Relaxed point defects in SrRu2Ge2 (I4/mmm)

Each is one defect in a periodic cell, named by the atoms that it adds and removes. Nearby atoms may have rearranged, and its site needn't be the most stable one. Unless it was free, the lattice is the bulk crystal's, which may come from another functional.

One Sr vacancy (Ge20Ru20Sr9), relaxed in r2SCAN:
49
Lattice="-8.6423 4.3212 0 -6.4817 -6.4817 -5.1617 -10.8029 -6.4817 5.1617" pbc="T T T"
Ge -17.266 -4.309 -3.715
Ge -12.979 -4.304 -3.714
Ge -8.627 -4.334 -3.713
Ru -10.793 -8.648 -2.595
Ru -17.289 -6.479 -2.594
Ru -12.954 -6.471 -2.592
Ru -8.625 -6.482 -2.588
Ru -15.123 -4.308 -2.585
Ru -10.804 -4.319 -2.608
Ru -6.483 -4.339 -2.585
Ru -12.979 -2.159 -2.584
Ru -8.653 -2.163 -2.594
Ru -10.817 0.013 -2.582
Ge -19.444 -6.485 -1.476
Ge -15.124 -6.465 -1.485
Ge -10.783 -6.479 -1.494
Ge -15.124 -2.163 -1.459
Ge -10.82 -2.159 -1.489
Ge -6.483 -2.178 -1.494
Ge -10.786 2.174 -1.449
Sr -17.283 -8.652 0.005
Sr -21.626 -8.637 0.003
Sr -12.956 -8.631 -0.001
Sr -17.28 -4.318 0.003
Sr -12.963 -4.321 0
Sr -8.647 -4.325 -0.003
Sr -12.971 -0.011 0.001
Sr -8.644 0.009 -0.005
Sr -4.301 -0.006 -0.003
Ge -15.141 -10.816 1.449
Ge -19.444 -6.464 1.494
Ge -15.107 -6.483 1.489
Ge -10.803 -6.479 1.459
Ge -15.143 -2.163 1.494
Ge -10.803 -2.177 1.485
Ge -6.483 -2.158 1.476
Ru -15.11 -8.655 2.582
Ru -17.274 -6.479 2.594
Ru -12.947 -6.484 2.584
Ru -19.444 -4.303 2.585
Ru -15.123 -4.323 2.608
Ru -10.804 -4.334 2.585
Ru -17.302 -2.16 2.588
Ru -12.973 -2.172 2.592
Ru -8.638 -2.164 2.594
Ru -15.134 0.006 2.595
Ge -17.3 -4.308 3.713
Ge -12.947 -4.338 3.714
Ge -8.661 -4.334 3.715

One Ru vacancy (Ge20Ru19Sr10), relaxed in r2SCAN:
49
Lattice="-8.6423 4.3212 0 -6.4817 -6.4817 -5.1617 -10.8029 -6.4817 5.1617" pbc="T T T"
Sr -6.476 -6.464 -5.146
Ge -17.292 -4.329 -3.721
Ge -12.948 -4.331 -3.72
Ge -8.627 -4.318 -3.606
Ru -10.802 -8.638 -2.579
Ru -17.285 -6.475 -2.582
Ru -12.962 -6.478 -2.581
Ru -8.658 -6.49 -2.578
Ru -15.121 -4.307 -2.609
Ru -10.793 -4.32 -2.551
Ru -12.943 -2.175 -2.577
Ru -8.662 -2.149 -2.574
Ru -10.81 -0.004 -2.553
Ge -6.483 -2.187 -1.563
Ge -15.121 -2.136 -1.569
Ge -19.441 -6.479 -1.457
Ge -15.125 -6.473 -1.474
Ge -10.819 -6.487 -1.434
Ge -10.804 -2.162 -1.402
Ge -10.791 2.162 -1.433
Sr -17.285 -8.658 0.012
Sr -21.607 -8.643 -0.012
Sr -12.97 -8.647 -0.005
Sr -17.278 -4.317 0.002
Sr -12.97 -4.321 0.012
Sr -8.623 -4.325 -0.002
Sr -12.989 0 -0.007
Sr -8.63 -0.003 0.009
Sr -4.326 0.001 -0.005
Ge -19.457 -6.473 1.442
Ge -15.116 -6.474 1.443
Ge -10.803 -6.49 1.472
Ge -15.122 -2.153 1.489
Ge -10.804 -2.158 1.469
Ge -6.482 -2.162 1.479
Ge -15.14 -10.808 1.556
Ru -15.11 -8.636 2.58
Ru -17.286 -6.498 2.555
Ru -12.964 -6.488 2.587
Ru -19.448 -4.332 2.589
Ru -15.121 -4.325 2.58
Ru -10.808 -4.324 2.581
Ru -17.286 -2.164 2.585
Ru -12.96 -2.159 2.589
Ru -8.644 -2.159 2.582
Ru -15.125 0.004 2.596
Ge -17.284 -4.331 3.692
Ge -12.962 -4.323 3.692
Ge -8.651 -4.322 3.688

One Ge vacancy (Ge19Ru20Sr10), relaxed in r2SCAN:
49
Lattice="-8.6423 4.3212 0 -6.4817 -6.4817 -5.1617 -10.8029 -6.4817 5.1617" pbc="T T T"
Ge -8.68 -4.33 -3.741
Ge -13.011 -4.332 -3.639
Ru -10.775 -8.66 -2.583
Ru -17.282 -6.461 -2.57
Ru -6.594 -4.421 -2.563
Ru -10.803 -4.312 -2.576
Ru -15.227 -4.224 -2.569
Ru -13.043 -2.177 -2.573
Ru -8.675 -2.182 -2.567
Ru -10.823 -0.001 -2.565
Ru -12.894 -6.483 -2.529
Ru -8.038 -6.5 -2.473
Ge -10.611 -6.483 -1.564
Ge -15.105 -6.437 -1.472
Ge -10.851 -2.157 -1.464
Ge -6.505 -2.203 -1.463
Ge -10.806 2.157 -1.455
Ge -19.423 -6.48 -1.421
Sr -17.285 -8.657 0.033
Sr -21.66 -8.632 0.039
Sr -12.957 -8.629 0.017
Sr -17.257 -4.306 0.035
Sr -12.984 -4.303 -0.009
Sr -8.635 -4.328 0.027
Sr -13.023 -0.049 -0.027
Sr -8.638 0.008 0.029
Sr -4.298 -0.001 0.03
Ge -10.828 2.156 1.393
Ge -15.185 -10.815 1.539
Ge -19.453 -6.497 1.492
Ge -15.133 -6.495 1.471
Ge -10.8 -6.477 1.476
Ge -10.794 -2.142 1.476
Ge -6.474 -2.139 1.476
Ge -15.122 -2.153 1.597
Ru -15.136 -8.643 2.621
Ru -17.29 -6.508 2.601
Ru -12.968 -6.485 2.583
Ru -19.448 -4.326 2.587
Ru -15.126 -4.334 2.61
Ru -10.802 -4.308 2.585
Ru -17.289 -2.158 2.616
Ru -12.952 -2.153 2.613
Ru -8.632 -2.132 2.599
Ru -15.105 0.026 2.621
Ge -17.292 -4.341 3.707
Ge -12.961 -4.325 3.707
Ge -8.646 -4.297 3.702
Sr -10.781 -6.483 5.111
